Relaxed point defects in ZrO2 (Pca21)

Each is one defect in a periodic cell, named by the atoms that it adds and removes. Nearby atoms may have rearranged, and its site needn't be the most stable one. Unless it was free, the lattice is the bulk crystal's, which may come from another functional.

Mn in place of one Zr atom (MnO64Zr31, charge +3), loosely relaxed in r2SCAN:
96
Lattice="10.5737 0 0 5.2868 -10.1458 0 5.2868 0 -10.1966" pbc="T T T"
Zr 16.018 -8.94 -10.164
Zr 13.409 -6.228 -10.163
Zr 18.553 -6.254 -10.111
Zr 8.145 -1.27 -10.108
Mn 10.955 -8.892 -10.04
O 20.281 -9.89 -9.233
O 14.77 -10 -8.893
O 12.004 -5.271 -8.874
O 17.283 -5.225 -8.89
O 9.355 -4.882 -8.899
O 14.638 -4.87 -8.906
O 6.837 -0.13 -8.902
O 12.146 -0.092 -8.864
O 11.307 -7.969 -8.563
O 11.356 -2.825 -8.482
O 16.615 -7.847 -8.419
O 8.72 -7.28 -8.402
O 13.959 -7.275 -8.389
O 6.063 -2.837 -8.414
O 13.988 -2.115 -8.387
O 8.718 -2.198 -8.346
Zr 5.196 -1.167 -7.697
Zr 13.167 -8.975 -7.625
Zr 18.31 -8.851 -7.563
Zr 10.414 -6.18 -7.595
Zr 15.685 -6.217 -7.6
Zr 7.78 -3.861 -7.615
Zr 13.07 -3.826 -7.638
Zr 10.509 -1.194 -7.598
O 9.179 -9.93 -6.498
O 14.464 -9.949 -6.36
O 6.502 -5.228 -6.356
O 9.163 -4.884 -6.367
O 14.414 -4.865 -6.354
O 6.536 -0.165 -6.384
O 11.783 -5.195 -6.337
O 11.796 -0.13 -6.288
O 12.45 -7.889 -5.941
O 9.823 -7.28 -5.876
O 12.477 -2.803 -5.88
O 4.58 -2.146 -5.862
O 7.177 -7.907 -5.801
O 15.126 -7.262 -5.818
O 7.214 -2.866 -5.834
O 9.865 -2.187 -5.845
Zr 10.734 -8.964 -5.127
Zr 8.097 -6.227 -5.091
Zr 13.351 -6.243 -5.093
Zr 5.428 -3.829 -5.106
Zr 8.092 -1.175 -5.107
Zr 13.384 -1.147 -5.107
Zr 15.991 -8.944 -5.036
Zr 10.739 -3.838 -5.045
O 9.33 -9.933 -3.851
O 14.622 -9.964 -3.843
O 6.685 -5.265 -3.819
O 12.015 -5.245 -3.788
O 9.355 -4.916 -3.822
O 14.634 -4.859 -3.822
O 6.685 -0.203 -3.825
O 11.992 -0.199 -3.683
O 3.357 -2.225 -3.351
O 11.274 -7.925 -3.348
O 8.613 -7.267 -3.272
O 13.963 -7.289 -3.293
O 6.004 -2.885 -3.278
O 8.679 -2.261 -3.35
O 5.998 -7.948 -3.206
O 11.294 -2.887 -3.241
Zr 5.13 -6.21 -2.66
Zr 13.011 -8.971 -2.574
Zr 10.418 -6.256 -2.554
Zr 7.773 -3.902 -2.576
Zr 5.08 -1.196 -2.565
Zr 7.77 -8.927 -2.518
Zr 13.057 -3.883 -2.528
Zr 10.316 -1.181 -2.526
O 8.833 -0.084 -1.447
O 8.987 -10.071 -1.262
O 9.141 -4.887 -1.262
O 6.487 -5.397 -1.241
O 11.761 -5.255 -1.234
O 3.863 -5.139 -1.243
O 6.321 -0.178 -1.222
O 6.158 -10.088 -1.059
O 12.546 -7.934 -0.758
O 9.811 -7.318 -0.785
O 7.207 -2.941 -0.774
O 1.906 -2.843 -0.757
O 4.525 -2.335 -0.801
O 9.853 -2.199 -0.717
O 4.682 -7.844 -0.601
O 7.242 -8.065 -0.541
Zr 5.454 -3.949 -0.01
Zr 10.719 -3.881 -0.007
Zr 8.003 -1.24 -0.026

Mn in place of one Zr atom (MnO64Zr31, charge +1, atomic moments summing to 3.8 μB), loosely relaxed in r2SCAN:
96
Lattice="10.5737 0 0 5.2868 -10.1458 0 5.2868 0 -10.1966" pbc="T T T"
Zr 16.017 -8.958 -10.189
Zr 13.397 -6.193 -10.165
Zr 18.623 -6.248 -10.125
Mn 11.01 -8.984 -9.938
O 20.092 -9.903 -9.072
O 14.687 -9.959 -8.921
O 12.009 -5.244 -8.889
O 17.3 -5.23 -8.899
O 9.376 -4.872 -8.901
O 14.65 -4.867 -8.907
O 6.766 -0.095 -8.928
O 12.06 -0.141 -8.919
O 11.267 -7.967 -8.377
O 16.593 -7.911 -8.401
O 13.931 -7.246 -8.371
O 6.033 -2.83 -8.417
O 11.311 -2.849 -8.424
O 8.645 -2.166 -8.386
O 13.943 -2.136 -8.364
O 8.653 -7.221 -8.345
Zr 18.37 -8.924 -7.662
Zr 5.14 -1.156 -7.689
Zr 10.447 -1.179 -7.653
Zr 13.119 -8.929 -7.603
Zr 10.415 -6.223 -7.607
Zr 15.706 -6.245 -7.626
Zr 7.78 -3.861 -7.626
Zr 13.06 -3.845 -7.626
O 14.458 -9.958 -6.379
O 9.163 -9.943 -6.424
O 6.492 -5.242 -6.359
O 9.137 -4.891 -6.356
O 14.422 -4.877 -6.354
O 6.524 -0.178 -6.394
O 11.808 -0.177 -6.366
O 11.783 -5.229 -6.344
O 7.22 -7.947 -5.851
O 9.861 -2.204 -5.876
O 12.498 -7.933 -5.835
O 9.863 -7.264 -5.81
O 15.14 -7.274 -5.837
O 7.21 -2.875 -5.833
O 12.493 -2.859 -5.834
O 4.574 -2.173 -5.85
Zr 10.733 -8.971 -5.107
Zr 16.027 -8.968 -5.109
Zr 8.084 -6.266 -5.089
Zr 13.378 -6.244 -5.083
Zr 5.435 -3.859 -5.099
Zr 10.724 -3.862 -5.059
Zr 8.103 -1.187 -5.112
Zr 13.385 -1.174 -5.116
O 14.646 -9.959 -3.859
O 9.334 -9.953 -3.833
O 6.704 -5.26 -3.813
O 12.007 -5.266 -3.8
O 9.357 -4.921 -3.813
O 14.651 -4.891 -3.809
O 6.699 -0.207 -3.836
O 11.997 -0.205 -3.783
O 8.664 -2.244 -3.352
O 11.266 -7.958 -3.286
O 6.011 -7.944 -3.311
O 13.953 -7.278 -3.259
O 5.996 -2.88 -3.277
O 11.285 -2.895 -3.254
O 3.352 -2.22 -3.313
O 8.602 -7.277 -3.237
Zr 13.043 -8.989 -2.578
Zr 5.15 -6.264 -2.605
Zr 7.773 -3.881 -2.567
Zr 5.098 -1.191 -2.566
Zr 7.717 -8.98 -2.538
Zr 10.401 -6.274 -2.549
Zr 13.051 -3.902 -2.545
Zr 10.377 -1.162 -2.515
O 8.943 -0.01 -1.419
O 9.055 -9.983 -1.263
O 9.136 -4.887 -1.264
O 6.389 -0.163 -1.263
O 6.491 -5.316 -1.25
O 11.771 -5.275 -1.249
O 3.868 -5.04 -1.245
O 1.075 -0.084 -1.188
O 1.93 -2.876 -0.757
O 7.204 -2.892 -0.758
O 4.54 -2.243 -0.764
O 12.584 -7.943 -0.729
O 4.726 -7.593 -0.66
O 9.808 -7.298 -0.731
O 9.848 -2.232 -0.736
O 7.103 -7.955 -0.595
Zr 5.455 -3.895 -0.011
Zr 10.733 -3.881 -0.016
Zr 2.802 -1.212 -0.002
Zr 8.076 -1.194 -0.03

Mn in place of one Zr atom (MnO64Zr31, charge -3, atomic moments summing to 2.1 μB), loosely relaxed in r2SCAN:
96
Lattice="10.5737 0 0 5.2868 -10.1458 0 5.2868 0 -10.1966" pbc="T T T"
Zr 16.046 -3.879 -10.18
Zr 8.056 -1.089 -10.187
Zr 13.388 -1.142 -10.186
Mn 11.607 -9.044 -9.971
O 14.647 -9.984 -8.915
O 19.823 -10.015 -8.873
O 11.993 -5.262 -8.921
O 17.286 -5.272 -8.909
O 9.369 -4.895 -8.912
O 14.638 -4.879 -8.916
O 11.943 -0.212 -8.93
O 6.626 -0.396 -8.799
O 16.572 -7.974 -8.366
O 11.304 -7.946 -8.381
O 13.952 -7.242 -8.391
O 11.28 -2.9 -8.358
O 13.912 -2.252 -8.359
O 8.648 -2.227 -8.367
O 8.622 -7.243 -8.34
O 5.96 -2.94 -8.317
Zr 13.017 -8.977 -7.698
Zr 18.374 -8.997 -7.704
Zr 10.413 -6.293 -7.67
Zr 15.703 -6.264 -7.672
Zr 5.052 -1.179 -7.651
Zr 10.4 -1.198 -7.664
Zr 7.753 -3.893 -7.648
Zr 13.046 -3.919 -7.645
O 14.451 -9.985 -6.388
O 6.494 -5.279 -6.351
O 11.778 -5.268 -6.362
O 9.134 -4.889 -6.356
O 14.437 -4.89 -6.361
O 11.815 -0.216 -6.39
O 9.147 -9.959 -6.34
O 6.487 -0.181 -6.33
O 15.147 -7.276 -5.859
O 7.24 -7.971 -5.842
O 12.496 -7.933 -5.81
O 9.87 -7.268 -5.833
O 7.22 -2.883 -5.811
O 12.511 -2.9 -5.806
O 4.565 -2.205 -5.783
O 9.866 -2.204 -5.832
Zr 16.026 -8.972 -5.155
Zr 10.747 -8.951 -5.091
Zr 8.084 -6.268 -5.105
Zr 13.393 -6.266 -5.092
Zr 5.451 -3.908 -5.073
Zr 10.729 -3.889 -5.089
Zr 8.096 -1.173 -5.106
Zr 13.378 -1.195 -5.095
O 14.666 -9.953 -3.855
O 9.355 -9.966 -3.826
O 12.011 -5.254 -3.813
O 6.765 -5.22 -3.818
O 9.381 -4.896 -3.811
O 14.665 -4.905 -3.794
O 6.73 -0.179 -3.798
O 11.99 -0.193 -3.834
O 6.005 -7.924 -3.395
O 11.271 -7.949 -3.265
O 8.664 -7.271 -3.309
O 13.917 -7.279 -3.306
O 5.985 -2.857 -3.269
O 11.264 -2.871 -3.269
O 3.337 -2.181 -3.26
O 8.646 -2.204 -3.313
Zr 7.732 -8.947 -2.594
Zr 13.073 -8.966 -2.522
Zr 5.125 -6.332 -2.459
Zr 10.418 -6.252 -2.544
Zr 7.765 -3.862 -2.541
Zr 13.04 -3.87 -2.529
Zr 5.116 -1.16 -2.538
Zr 10.398 -1.14 -2.499
O 14.291 -10.119 -1.385
O 9.153 -9.873 -1.299
O 11.797 -5.265 -1.267
O 6.478 -5.182 -1.271
O 9.138 -4.876 -1.271
O 6.444 -0.164 -1.259
O 1.229 -0.139 -1.285
O 3.847 -4.8 -1.249
O 7.168 -7.763 -0.942
O 4.493 -7.212 -0.797
O 12.475 -7.967 -0.716
O 9.865 -7.231 -0.715
O 1.9 -2.859 -0.729
O 7.204 -2.849 -0.726
O 9.859 -2.216 -0.71
O 4.568 -2.137 -0.723
Zr 10.703 -8.957 -0.007
Zr 13.442 -6.298 -0.014
Zr 8.088 -6.232 -0.001
Zr 5.423 -3.846 -0.011

Mn in place of one Zr atom (MnO64Zr31, charge +2, atomic moments summing to 1.2 μB), relaxed in r2SCAN:
96
Lattice="10.5737 0 0 5.2868 -10.1458 0 5.2868 0 -10.1966" pbc="T T T"
Zr 16.017 -8.957 -10.181
Zr 13.384 -6.243 -10.159
Zr 8.087 -1.217 -10.193
Zr 18.604 -6.268 -10.107
Mn 11.012 -8.966 -9.951
O 20.102 -9.904 -9.077
O 14.693 -9.963 -8.922
O 12.008 -5.248 -8.892
O 17.291 -5.225 -8.898
O 9.368 -4.872 -8.902
O 14.649 -4.869 -8.902
O 6.766 -0.078 -8.936
O 12.064 -0.146 -8.911
O 11.275 -7.955 -8.393
O 16.604 -7.903 -8.41
O 13.944 -7.241 -8.353
O 11.311 -2.852 -8.422
O 6.037 -2.819 -8.422
O 8.65 -2.165 -8.385
O 13.951 -2.144 -8.377
O 8.651 -7.217 -8.328
Zr 18.371 -8.922 -7.66
Zr 10.454 -1.171 -7.653
Zr 5.142 -1.141 -7.696
Zr 13.121 -8.927 -7.613
Zr 10.416 -6.226 -7.618
Zr 15.71 -6.24 -7.625
Zr 7.782 -3.862 -7.631
Zr 13.068 -3.857 -7.64
O 14.462 -9.953 -6.383
O 9.164 -9.942 -6.426
O 6.501 -5.236 -6.359
O 9.148 -4.884 -6.356
O 14.429 -4.872 -6.352
O 6.529 -0.176 -6.396
O 11.808 -0.173 -6.356
O 11.792 -5.235 -6.35
O 4.561 -2.172 -5.855
O 9.849 -2.205 -5.87
O 7.219 -7.941 -5.849
O 12.498 -7.934 -5.835
O 9.864 -7.259 -5.809
O 15.145 -7.264 -5.823
O 7.202 -2.866 -5.84
O 12.481 -2.85 -5.845
Zr 10.731 -8.97 -5.111
Zr 16.031 -8.958 -5.101
Zr 8.09 -6.265 -5.092
Zr 13.377 -6.246 -5.09
Zr 5.434 -3.857 -5.119
Zr 10.724 -3.877 -5.098
Zr 8.096 -1.172 -5.135
Zr 13.375 -1.16 -5.131
O 14.635 -9.957 -3.864
O 9.332 -9.96 -3.836
O 6.698 -5.259 -3.812
O 12.004 -5.256 -3.8
O 9.365 -4.9 -3.809
O 14.656 -4.881 -3.806
O 6.701 -0.214 -3.835
O 12.003 -0.204 -3.765
O 6.004 -7.951 -3.295
O 11.261 -7.962 -3.289
O 13.95 -7.268 -3.258
O 5.998 -2.857 -3.285
O 11.297 -2.849 -3.276
O 3.337 -2.256 -3.323
O 8.674 -2.262 -3.345
O 8.599 -7.266 -3.239
Zr 13.036 -8.975 -2.586
Zr 5.148 -6.263 -2.615
Zr 5.095 -1.155 -2.553
Zr 7.719 -8.957 -2.507
Zr 10.396 -6.28 -2.55
Zr 13.063 -3.96 -2.511
Zr 7.77 -3.924 -2.541
Zr 10.375 -1.102 -2.5
O 14.232 -10.132 -1.415
O 9.066 -10.011 -1.275
O 9.123 -4.908 -1.257
O 6.398 -0.167 -1.261
O 6.476 -5.331 -1.247
O 11.76 -5.268 -1.248
O 3.857 -5.073 -1.243
O 1.064 -0.078 -1.168
O 1.924 -2.877 -0.765
O 7.202 -2.897 -0.761
O 4.531 -2.262 -0.778
O 9.84 -2.236 -0.762
O 12.582 -7.95 -0.736
O 9.833 -7.298 -0.737
O 7.181 -8.001 -0.581
O 4.689 -7.623 -0.621
Zr 5.452 -3.902 -0.002
Zr 10.717 -3.876 -0.007
Zr 8.078 -1.19 -0.028

Mn in place of one Zr atom (MnO128Zr63, charge -1, atomic moments summing to 3.8 μB), relaxed in r2SCAN:
192
Lattice="0 10.1458 10.1966 0 10.1458 -10.1966 -10.5737 10.1458 0" pbc="T T T"
O -1.188 10.437 -9.028
O -3.867 15.026 -8.928
O -6.509 15.416 -8.92
O -7.25 18.132 -8.356
O -1.958 13.076 -8.311
Zr -0.16 9.033 -7.733
Zr -2.796 11.338 -7.687
Zr -5.455 14.04 -7.654
Zr -8.099 16.419 -7.647
O -1.407 10.351 -6.419
O -4.078 15.032 -6.375
O -6.725 15.4 -6.369
O -9.338 20.088 -6.4
O -0.702 7.968 -5.849
O -3.344 12.329 -5.821
O -5.995 13.028 -5.815
O -0.696 13.06 -5.756
O -8.636 17.397 -5.807
O -3.365 17.413 -5.844
O -6 18.097 -5.834
O -8.59 22.448 -5.736
Zr -2.46 8.969 -5.134
Zr -5.121 11.326 -5.111
Zr -7.778 14.028 -5.09
Zr -2.488 14.032 -5.097
Zr -10.427 16.415 -5.099
Zr -5.129 16.401 -5.107
Zr -7.77 19.108 -5.118
Zr -10.395 21.48 -5.127
O -1.219 10.335 -3.853
O -1.204 5.24 -3.804
O -3.857 9.951 -3.837
O -6.507 10.326 -3.827
O -9.151 15.021 -3.809
O -3.864 15.032 -3.821
O -6.505 15.398 -3.821
O -1.212 15.394 -3.812
O -9.156 20.095 -3.838
O -3.864 20.091 -3.833
O -6.51 20.477 -3.828
O -9.141 25.176 -3.807
O -1.931 7.941 -3.303
O -4.587 12.328 -3.277
O -1.953 13.032 -3.254
O -9.87 17.404 -3.272
O -4.588 17.405 -3.283
O -7.232 18.092 -3.285
O -1.926 18.063 -3.335
O -9.884 22.463 -3.256
O -7.228 23.182 -3.257
O -7.242 13.021 -3.246
Zr -5.445 8.957 -2.565
Zr -0.169 8.962 -2.576
Zr -2.811 11.324 -2.568
Zr -5.467 14.023 -2.555
Zr -0.166 14.028 -2.553
Zr -8.098 16.393 -2.558
Zr -2.803 16.407 -2.56
Zr -5.461 19.103 -2.565
Zr -8.101 21.474 -2.569
Zr -0.157 3.834 -2.519
Zr -2.79 6.239 -2.55
Zr -8.133 11.291 -2.528
O -1.536 20.346 -1.391
O -1.424 5.197 -1.259
O -4.062 9.949 -1.283
O -6.683 10.348 -1.277
O -1.429 10.324 -1.293
O -9.358 15.011 -1.26
O -4.086 15.021 -1.269
O -6.725 15.396 -1.271
O -1.438 15.396 -1.268
O -9.369 20.097 -1.285
O -4.129 20.114 -1.28
O -6.741 20.473 -1.278
O -9.364 25.165 -1.265
O -0.722 7.932 -0.751
O -3.348 7.254 -0.734
O -5.999 7.956 -0.739
O -3.362 12.335 -0.733
O -6.027 13.016 -0.722
O -0.717 13.026 -0.72
O -8.648 17.401 -0.733
O -3.363 17.417 -0.749
O -6.011 18.091 -0.736
O -0.71 18.075 -0.731
O -8.64 22.479 -0.726
O -3.361 22.467 -0.724
O -6.002 23.177 -0.727
O -8.612 27.514 -0.696
O -0.685 2.787 -0.645
O -8.708 12.287 -0.646
Zr -2.462 3.839 0.018
Zr -5.127 6.251 -0.017
Zr -7.79 8.987 -0.034
Zr -2.484 8.958 -0.019
Zr -5.125 11.321 -0.015
Zr -7.78 14.021 0.004
Zr -2.489 14.035 -0.006
Zr -10.416 16.389 -0.007
Zr -5.126 16.402 -0.015
Zr -7.777 19.098 -0.014
Zr -2.481 19.131 -0.038
Zr -10.412 21.475 -0.019
Zr -5.142 21.477 -0.012
Zr -7.774 24.186 -0.007
Zr -10.406 26.554 -0.003
Mn -10.308 11.464 0.167
O -9.185 10.06 1.213
O -1.223 5.281 1.28
O -3.865 9.96 1.264
O -6.511 10.338 1.269
O -1.222 10.332 1.253
O -9.149 15.032 1.286
O -3.852 15.047 1.278
O -6.503 15.407 1.271
O -1.217 15.422 1.286
O -9.15 20.107 1.259
O -3.859 20.111 1.262
O -6.508 20.473 1.27
O -9.147 25.181 1.291
O -4.587 7.266 1.808
O -1.942 7.958 1.81
O -4.579 12.344 1.815
O -7.214 13.044 1.835
O -1.937 13.034 1.822
O -9.861 17.413 1.807
O -4.57 17.416 1.813
O -7.22 18.099 1.821
O -1.93 18.156 1.823
O -9.87 22.484 1.815
O -4.582 22.486 1.821
O -7.221 23.173 1.814
O -9.861 27.592 1.812
O -9.846 12.369 2.046
Zr -2.812 6.252 2.534
Zr -5.458 8.964 2.534
Zr -0.165 8.962 2.523
Zr -2.81 11.332 2.534
Zr -8.087 11.35 2.55
Zr -5.44 14.046 2.545
Zr -0.162 14.04 2.546
Zr -8.092 16.403 2.548
Zr -2.793 16.43 2.539
Zr -5.441 19.112 2.533
Zr -8.094 21.476 2.53
Zr -0.17 3.915 2.581
O -1.44 5.277 3.843
O -4.07 9.965 3.811
O -6.701 10.337 3.824
O -1.423 10.332 3.795
O -9.352 15.042 3.849
O -4.062 15.044 3.824
O -6.706 15.414 3.825
O -1.434 15.413 3.834
O -9.353 20.104 3.797
O -4.056 20.107 3.809
O -6.707 20.484 3.815
O -9.372 25.187 3.835
O -0.702 7.956 4.344
O -8.638 22.489 4.349
O -3.346 12.337 4.367
O -5.982 13.039 4.372
O -0.71 13.03 4.367
O -8.636 17.416 4.371
O -3.35 17.42 4.361
O -5.984 18.106 4.365
Zr -2.476 8.956 5.078
Zr -5.124 11.329 5.087
Zr -7.759 14.042 5.107
Zr -2.473 14.033 5.098
Zr -10.415 16.42 5.12
Zr -5.118 16.406 5.093
Zr -7.762 19.114 5.083
Zr -10.411 21.466 5.067
O -1.215 10.335 6.328
O -9.149 20.12 6.33
O -3.849 15.033 6.372
O -6.493 15.403 6.374
O -4.593 12.335 6.91
O -1.934 13.02 6.934
O -9.861 17.41 6.933
O -4.568 17.4 6.924
O -7.215 18.096 6.908
O -9.864 22.469 6.905
Zr -2.806 11.308 7.636
Zr -5.442 14.031 7.643
Zr -0.161 8.999 7.666
Zr -8.095 16.41 7.652
O -4.069 15.026 8.919
O -6.711 15.399 8.922
O -9.267 19.995 8.856

Mn in place of one Zr atom (MnO128Zr63, charge -2, atomic moments summing to 4.8 μB), relaxed in r2SCAN:
192
Lattice="0 10.1458 10.1966 0 10.1458 -10.1966 -10.5737 10.1458 0" pbc="T T T"
O -1.275 10.327 -8.923
O -3.873 15.038 -8.92
O -6.508 15.404 -8.925
O -9.129 20.058 -8.874
O -7.214 18.088 -8.362
O -1.953 13.053 -8.345
Zr -0.166 9.005 -7.696
Zr -2.789 11.314 -7.686
Zr -5.447 14.035 -7.661
Zr -8.1 16.411 -7.65
O -1.416 10.346 -6.37
O -4.074 15.03 -6.372
O -6.718 15.401 -6.372
O -9.362 20.095 -6.35
O -0.71 7.958 -5.822
O -3.341 12.331 -5.816
O -5.988 13.025 -5.832
O -0.7 13.053 -5.773
O -8.634 17.402 -5.811
O -3.359 17.412 -5.833
O -5.998 18.102 -5.82
O -8.608 22.458 -5.751
Zr -2.468 8.963 -5.114
Zr -5.117 11.33 -5.11
Zr -7.77 14.031 -5.097
Zr -2.485 14.033 -5.1
Zr -10.419 16.406 -5.098
Zr -5.126 16.403 -5.108
Zr -7.775 19.112 -5.108
Zr -10.404 21.482 -5.106
O -1.218 5.251 -3.818
O -3.853 9.959 -3.828
O -6.496 10.323 -3.831
O -1.215 10.338 -3.824
O -9.13 15.047 -3.824
O -3.858 15.039 -3.822
O -6.497 15.411 -3.823
O -1.212 15.403 -3.814
O -9.15 20.104 -3.813
O -3.862 20.101 -3.825
O -6.509 20.484 -3.822
O -9.147 25.181 -3.809
O -1.937 7.96 -3.275
O -4.574 12.336 -3.279
O -7.205 13.023 -3.292
O -1.944 13.036 -3.257
O -9.872 17.417 -3.274
O -4.585 17.413 -3.279
O -7.232 18.106 -3.274
O -1.93 18.081 -3.311
O -7.233 23.186 -3.257
O -9.879 22.476 -3.25
Zr -2.808 6.257 -2.561
Zr -5.451 8.967 -2.556
Zr -0.164 8.967 -2.557
Zr -2.806 11.329 -2.561
Zr -5.453 14.032 -2.559
Zr -0.166 14.039 -2.55
Zr -8.096 16.4 -2.557
Zr -2.803 16.413 -2.553
Zr -5.459 19.108 -2.558
Zr -8.1 21.481 -2.556
Zr -0.178 3.851 -2.511
Zr -8.126 11.331 -2.527
O -1.439 5.311 -1.269
O -4.063 9.96 -1.279
O -1.429 10.34 -1.277
O -6.683 10.356 -1.276
O -4.074 15.03 -1.273
O -9.368 15.062 -1.277
O -6.72 15.405 -1.277
O -1.434 15.401 -1.271
O -9.366 20.111 -1.273
O -4.12 20.113 -1.274
O -1.513 20.384 -1.344
O -6.736 20.477 -1.274
O -9.364 25.171 -1.265
O -0.759 2.928 -0.76
O -8.619 12.386 -0.791
O -3.362 7.276 -0.735
O -6.003 7.958 -0.738
O -0.708 7.973 -0.72
O -3.346 12.332 -0.727
O -5.969 13.045 -0.72
O -0.71 13.032 -0.72
O -8.649 17.421 -0.731
O -3.364 17.411 -0.736
O -6.008 18.097 -0.727
O -0.711 18.079 -0.723
O -8.641 22.481 -0.719
O -3.377 22.475 -0.727
O -6.006 23.178 -0.731
O -8.624 27.522 -0.692
Zr -2.454 3.869 -0.013
Zr -5.131 6.263 -0.008
Zr -7.799 8.996 -0.017
Zr -2.486 8.965 -0.012
Zr -5.128 11.331 -0.013
Zr -7.785 14.016 -0.014
Zr -2.487 14.036 -0.009
Zr -10.424 16.403 -0.008
Zr -5.127 16.401 -0.01
Zr -7.778 19.106 -0.008
Zr -2.48 19.128 -0.007
Zr -10.418 21.478 -0.01
Zr -5.142 21.479 -0.008
Zr -7.772 24.188 -0.008
Zr -10.411 26.553 0.007
Mn -10.408 11.397 0.054
O -1.223 5.272 1.277
O -3.865 9.96 1.271
O -6.505 10.331 1.268
O -1.223 10.335 1.269
O -9.154 15.031 1.276
O -3.862 15.031 1.274
O -6.502 15.419 1.284
O -1.221 15.396 1.278
O -9.157 20.104 1.268
O -3.895 20.093 1.267
O -6.519 20.478 1.274
O -9.147 25.166 1.286
O -4.577 7.27 1.815
O -1.94 7.955 1.815
O -4.581 12.338 1.824
O -7.215 13.025 1.815
O -1.941 13.024 1.817
O -9.865 17.411 1.822
O -4.584 17.406 1.826
O -7.23 18.102 1.824
O -1.931 18.084 1.821
O -9.871 22.48 1.817
O -4.583 22.477 1.822
O -7.22 23.17 1.812
O -9.877 27.543 1.84
O -9.85 12.344 1.985
Zr -2.81 6.247 2.536
Zr -5.462 8.962 2.538
Zr -0.169 8.961 2.533
Zr -8.122 11.326 2.536
Zr -2.813 11.329 2.54
Zr -5.458 14.036 2.539
Zr -0.164 14.035 2.543
Zr -8.098 16.397 2.543
Zr -2.805 16.405 2.542
Zr -5.453 19.109 2.536
Zr -8.096 21.476 2.532
Zr -0.165 3.88 2.557
O -1.437 5.272 3.839
O -4.076 9.96 3.821
O -6.715 10.33 3.825
O -1.432 10.326 3.811
O -9.355 15.037 3.839
O -4.078 15.033 3.824
O -6.718 15.408 3.828
O -1.433 15.406 3.826
O -9.357 20.104 3.807
O -4.062 20.1 3.816
O -6.712 20.482 3.819
O -9.371 25.177 3.832
O -8.638 22.491 4.342
O -0.706 7.954 4.355
O -3.358 12.335 4.365
O -5.994 13.036 4.375
O -0.721 13.022 4.35
O -8.639 17.414 4.376
O -3.352 17.409 4.374
O -5.994 18.102 4.368
Zr -2.479 8.957 5.092
Zr -5.131 11.329 5.087
Zr -7.77 14.037 5.104
Zr -2.482 14.033 5.092
Zr -10.414 16.413 5.109
Zr -5.128 16.404 5.09
Zr -7.769 19.117 5.093
Zr -10.411 21.473 5.076
O -1.212 10.337 6.35
O -9.154 20.12 6.345
O -3.863 15.034 6.37
O -6.502 15.409 6.376
O -4.6 12.339 6.912
O -1.952 13.019 6.898
O -9.867 17.416 6.935
O -4.583 17.412 6.915
O -7.225 18.103 6.917
O -9.86 22.5 6.867
Zr -2.804 11.318 7.649
Zr -5.448 14.037 7.642
Zr -0.152 9.004 7.678
Zr -8.101 16.416 7.656
O -4.074 15.038 8.917
O -6.715 15.406 8.923
O -9.281 20.032 8.887
